Relaxed surfaces of Cu2ZnSiSeS3 (Cm)

Miller indices refer to the conventional cell with roughly a = 7.5 Å, b = 7.4 Å, c = 6.5 Å, beta = 124.8°. A slab's termination, or an adsorbate's site, needn't be the most stable one. Unless it was free, the lattice is the bulk crystal's, which may come from another functional.

A (110) slab (12 Cu, 18 S, 6 Se, 6 Si and 6 Zn atoms), relaxed in r2SCAN+rVV10 with the first 18 atoms held:
48
Lattice="6.4679 0 0 -2.1665 9.6349 0 0 0 28.3335" pbc="T T F"
Zn 5.237 2.007 11.801
Zn 0.92 6.825 11.801
Se 1.057 2.55 12.458
Se 3.208 7.368 12.458
Cu 2.106 0.459 13.03
Cu 4.257 5.276 13.03
S 4.221 0.974 13.662
S -0.097 5.791 13.662
Si 0.975 4.003 14.216
Si 3.126 8.82 14.216
S 3.02 4.425 14.727
S -1.298 9.243 14.727
Cu 4.257 2.598 15.244
Cu -0.061 7.416 15.244
S -0.097 3.122 15.868
S 2.054 7.939 15.868
Zn 0.92 1.099 16.532
Zn 3.07 5.917 16.532
Se 5.349 3.618 7.55
Se 1.185 8.64 7.476
Zn -0.675 7.585 8.279
Cu 1.754 6.688 8.644
S 2.179 1.986 8.75
Cu -0.019 1.951 8.783
S 4.015 6.539 8.974
Si 3.174 0.291 9.442
Si 5.202 4.711 9.418
S 5.248 0.529 10.002
S 0.772 5.318 10.039
Cu 2.05 3.455 10.442
Cu 4.298 8.278 10.464
S -0.055 8.87 11.058
S 4.169 3.975 11.167
Se 3.218 1.646 17.244
Se -1.121 6.408 17.174
Cu -0.152 4.276 17.857
Cu 2.045 9.142 17.851
S 2.015 4.888 18.328
S 6.391 0.031 18.36
Si 3.224 3.22 18.968
Si -1.301 7.77 19.017
Cu 0.164 1.897 19.539
S 0.832 8.057 19.5
Cu 2.519 6.568 19.644
S 5.168 3.572 19.658
Zn 2.722 0.525 19.936
S 2.08 2.468 20.653
S 4.288 7.167 20.759

A (110) slab (20 Cu, 30 S, 10 Se, 10 Si and 10 Zn atoms), relaxed in r2SCAN+rVV10 with the first 32 atoms held:
80
Lattice="6.4679 0 0 -2.1665 9.6349 0 0 0 37.7958" pbc="T T F"
Si 0.975 4.003 14.216
Si 3.126 8.82 14.216
S 3.02 4.425 14.727
S -1.298 9.243 14.727
Cu 4.257 2.598 15.244
Cu -0.061 7.416 15.244
S -0.097 3.122 15.868
S 2.054 7.939 15.868
Zn 0.92 1.099 16.532
Zn 3.07 5.917 16.532
Se 3.208 1.642 17.189
Se -1.109 6.46 17.189
Cu -0.061 4.369 17.761
Cu 2.09 9.186 17.761
S 6.371 0.066 18.393
S 2.054 4.883 18.393
Si 3.126 3.095 18.947
Si -1.191 7.912 18.947
S 5.17 3.518 19.459
S 0.853 8.335 19.459
Cu -0.061 1.691 19.975
Cu 2.09 6.508 19.975
S 2.054 2.214 20.599
S 4.205 7.031 20.599
Zn 3.07 0.192 21.263
Zn 5.221 5.009 21.263
Se 5.359 0.735 21.92
Se 1.042 5.552 21.92
Cu 2.09 3.461 22.493
Cu 4.241 8.278 22.493
S 4.205 3.976 23.124
S -0.112 8.793 23.124
Se 1.194 8.642 7.482
Se 5.365 3.632 7.555
Zn -0.668 7.584 8.283
S 2.184 1.994 8.742
Cu 1.758 6.7 8.669
Cu -0.013 1.958 8.788
S 4.017 6.541 8.972
Si 3.182 0.303 9.44
Si 5.21 4.716 9.429
S 5.247 0.549 10.016
S 0.768 5.34 10.068
Cu 2.045 3.471 10.426
Cu 4.293 8.293 10.439
S -0.059 8.871 11.044
S 4.165 3.968 11.166
Zn 5.226 2.003 11.848
Zn 0.919 6.849 11.852
Se 1.051 2.564 12.447
Se 3.225 7.382 12.446
Cu 2.082 0.447 12.99
Cu 4.249 5.269 13.014
S 4.193 0.956 13.674
S -0.111 5.791 13.676
Si 5.269 2.184 23.68
Si 0.959 7.008 23.681
S 0.856 2.581 24.179
S 3.012 7.41 24.179
Cu 2.107 0.766 24.719
Cu 4.241 5.58 24.738
S 4.214 1.312 25.346
S -0.117 6.153 25.341
Zn 0.914 4.125 25.931
Zn 3.057 8.922 25.961
Se 3.177 4.589 26.644
Se -1.119 9.47 26.709
Cu 4.164 2.472 27.335
Cu -0.119 7.342 27.339
S -0.134 3.095 27.756
S 2.064 7.863 27.81
Si 1.058 1.425 28.42
Si 2.993 5.967 28.48
Cu 4.472 0.092 28.994
S -1.345 6.256 28.972
S 3.002 1.761 29.122
Cu 0.35 4.77 29.085
Zn -1.632 8.364 29.391
S -0.087 0.682 30.107
S 2.11 5.362 30.218
